Relaxed surfaces of TaSi2 (P6422)

Miller indices refer to the conventional cell with roughly a = 4.8 Å, c = 6.6 Å. A slab's termination, or an adsorbate's site, needn't be the most stable one. Unless it was free, the lattice is the bulk crystal's, which may come from another functional.

A (11-21) slab (24 Si and 12 Ta atoms), relaxed in r2SCAN:
36
Lattice="8.1127 0 0 3.889 7.1198 0 0 0 22.4974" pbc="T T F"
Si 1.809 0.24 7.483
Si 7.015 4.842 7.641
Ta 8.459 2.573 7.715
Si 4.481 4.504 7.788
Si 5.993 1.863 7.868
Ta 11.319 6.795 7.966
Si 2.821 2.459 8.106
Si 9.486 4.917 8.149
Ta 4.215 0.07 8.362
Si 7.033 3.434 9.716
Ta 5.665 5.746 9.791
Si 8.502 0.946 9.859
Ta 4.542 2.729 10.016
Si 3.133 5.169 10.056
Si 6.058 0.304 10.154
Ta 9.541 3.232 10.434
Si 8.217 5.595 10.44
Si 2.827 0.872 10.536
Si 4.25 6.529 11.961
Ta 7.073 1.767 12.063
Si 5.634 4.062 12.057
Si 3.199 3.421 12.343
Si 4.555 1.2 12.442
Ta 9.91 5.914 12.482
Si 1.464 1.584 12.638
Ta 6.724 6.374 12.707
Si 8.098 4.065 12.782
Ta 4.288 4.926 14.135
Si 5.62 2.624 14.349
Si 7.083 0.175 14.391
Ta 3.093 1.915 14.531
Si 9.975 4.225 14.629
Si 8.382 6.818 14.709
Ta 8.169 2.401 14.782
Si 6.87 4.756 14.856
Si 1.403 0 15.014

A (11-21) slab with H added as an adsorbate (1 H, 24 Si and 12 Ta atoms), relaxed in r2SCAN with the first 18 atoms held:
37
Lattice="8.1127 0 0 3.889 7.1198 0 0 0 22.4974" pbc="T T F"
Si 1.809 0.24 6.233
Si 7.015 4.842 6.391
Ta 8.459 2.573 6.465
Si 4.481 4.504 6.538
Si 5.993 1.863 6.618
Ta 11.319 6.795 6.716
Si 2.821 2.459 6.856
Si 9.486 4.917 6.899
Ta 4.215 0.07 7.112
Si 7.033 3.434 8.466
Ta 5.665 5.746 8.541
Si 8.502 0.946 8.609
Ta 4.542 2.729 8.766
Si 3.133 5.169 8.806
Si 6.058 0.304 8.904
Ta 9.541 3.232 9.184
Si 8.217 5.595 9.19
Si 2.827 0.872 9.286
Si 4.247 6.542 10.714
Ta 7.062 1.771 10.776
Si 5.631 4.062 10.81
Si 3.194 3.416 11.098
Si 4.557 1.201 11.2
Ta 9.91 5.906 11.233
Si 1.453 1.579 11.406
Ta 6.722 6.37 11.442
Si 8.09 4.048 11.557
Ta 4.292 4.935 12.88
Si 7.099 0.206 13.102
Si 5.638 2.633 13.085
Ta 3.106 1.92 13.285
Si 9.969 4.232 13.367
Si 8.392 6.812 13.442
Si 6.864 4.78 13.613
Ta 8.158 2.419 13.692
Si 5.332 7.106 13.764
H 7.535 2.322 15.37

A (11-21) slab with H added as an adsorbate (1 H, 24 Si and 12 Ta atoms), relaxed in r2SCAN with the first 18 atoms held:
37
Lattice="8.1127 0 0 3.889 7.1198 0 0 0 22.4974" pbc="T T F"
Si 1.809 0.24 6.233
Si 7.015 4.842 6.391
Ta 8.459 2.573 6.465
Si 4.481 4.504 6.538
Si 5.993 1.863 6.618
Ta 11.319 6.795 6.716
Si 2.821 2.459 6.856
Si 9.486 4.917 6.899
Ta 4.215 0.07 7.112
Si 7.033 3.434 8.466
Ta 5.665 5.746 8.541
Si 8.502 0.946 8.609
Ta 4.542 2.729 8.766
Si 3.133 5.169 8.806
Si 6.058 0.304 8.904
Ta 9.541 3.232 9.184
Si 8.217 5.595 9.19
Si 2.827 0.872 9.286
Si 4.249 6.527 10.712
Ta 7.066 1.766 10.791
Si 5.65 4.062 10.806
Si 3.218 3.413 11.095
Si 4.561 1.19 11.193
Ta 9.908 5.9 11.24
Si 1.447 1.6 11.389
Si 8.088 4.043 11.521
Ta 6.719 6.382 11.468
Ta 4.269 4.941 12.918
Si 7.081 0.224 13.096
Si 5.626 2.61 13.087
Ta 3.108 1.884 13.27
Si 9.947 4.234 13.381
Ta 8.18 2.415 13.54
Si 8.393 6.765 13.477
Si 6.858 4.754 13.619
Si 1.407 0.011 13.738
H 3.001 5.01 14.355

A (11-21) slab with H added as an adsorbate (1 H, 24 Si and 12 Ta atoms), relaxed in r2SCAN with the first 18 atoms held:
37
Lattice="8.1127 0 0 3.889 7.1198 0 0 0 22.4974" pbc="T T F"
Si 1.809 0.24 6.233
Si 7.015 4.842 6.391
Ta 8.459 2.573 6.465
Si 4.481 4.504 6.538
Si 5.993 1.863 6.618
Ta 11.319 6.795 6.716
Si 2.821 2.459 6.856
Si 9.486 4.917 6.899
Ta 4.215 0.07 7.112
Si 7.033 3.434 8.466
Ta 5.665 5.746 8.541
Si 8.502 0.946 8.609
Ta 4.542 2.729 8.766
Si 3.133 5.169 8.806
Si 6.058 0.304 8.904
Ta 9.541 3.232 9.184
Si 8.217 5.595 9.19
Si 2.827 0.872 9.286
Si 4.247 6.528 10.725
Ta 7.089 1.769 10.786
Si 5.624 4.08 10.803
Si 3.202 3.437 11.094
Si 4.561 1.191 11.171
Ta 9.894 5.924 11.229
Si 1.478 1.588 11.396
Si 8.091 4.061 11.513
Ta 6.731 6.372 11.465
Si 5.711 2.572 12.958
Ta 4.287 4.849 12.958
Si 7.104 0.167 13.13
Ta 3.131 1.986 13.318
Si 9.856 4.282 13.323
Ta 8.199 2.392 13.53
Si 8.371 6.827 13.487
Si 6.867 4.739 13.637
Si 1.42 0.019 13.749
H 3.954 3.485 14.349

A (11-21) slab with OH added as an adsorbate (1 H, 1 O, 24 Si and 12 Ta atoms), relaxed in r2SCAN with the first 18 atoms held:
38
Lattice="8.1127 0 0 3.889 7.1198 0 0 0 22.4974" pbc="T T F"
Si 1.809 0.24 6.233
Si 7.015 4.842 6.391
Ta 8.459 2.573 6.465
Si 4.481 4.504 6.538
Si 5.993 1.863 6.618
Ta 11.319 6.795 6.716
Si 2.821 2.459 6.856
Si 9.486 4.917 6.899
Ta 4.215 0.07 7.112
Si 7.033 3.434 8.466
Ta 5.665 5.746 8.541
Si 8.502 0.946 8.609
Ta 4.542 2.729 8.766
Si 3.133 5.169 8.806
Si 6.058 0.304 8.904
Ta 9.541 3.232 9.184
Si 8.217 5.595 9.19
Si 2.827 0.872 9.286
Si 4.245 6.549 10.711
Ta 7.06 1.774 10.778
Si 5.63 4.067 10.808
Si 3.19 3.41 11.1
Si 4.555 1.196 11.193
Ta 9.909 5.897 11.232
Si 1.444 1.586 11.422
Ta 6.721 6.37 11.435
Si 8.09 4.042 11.559
Ta 4.282 4.942 12.877
Si 7.127 0.202 13.083
Si 5.633 2.643 13.053
Ta 3.121 1.903 13.278
Si 9.952 4.212 13.351
Si 8.403 6.79 13.451
Si 6.855 4.817 13.602
Ta 8.113 2.414 13.848
Si 5.395 7.083 13.759
O 7.954 2.33 15.729
H 7.438 1.917 16.421
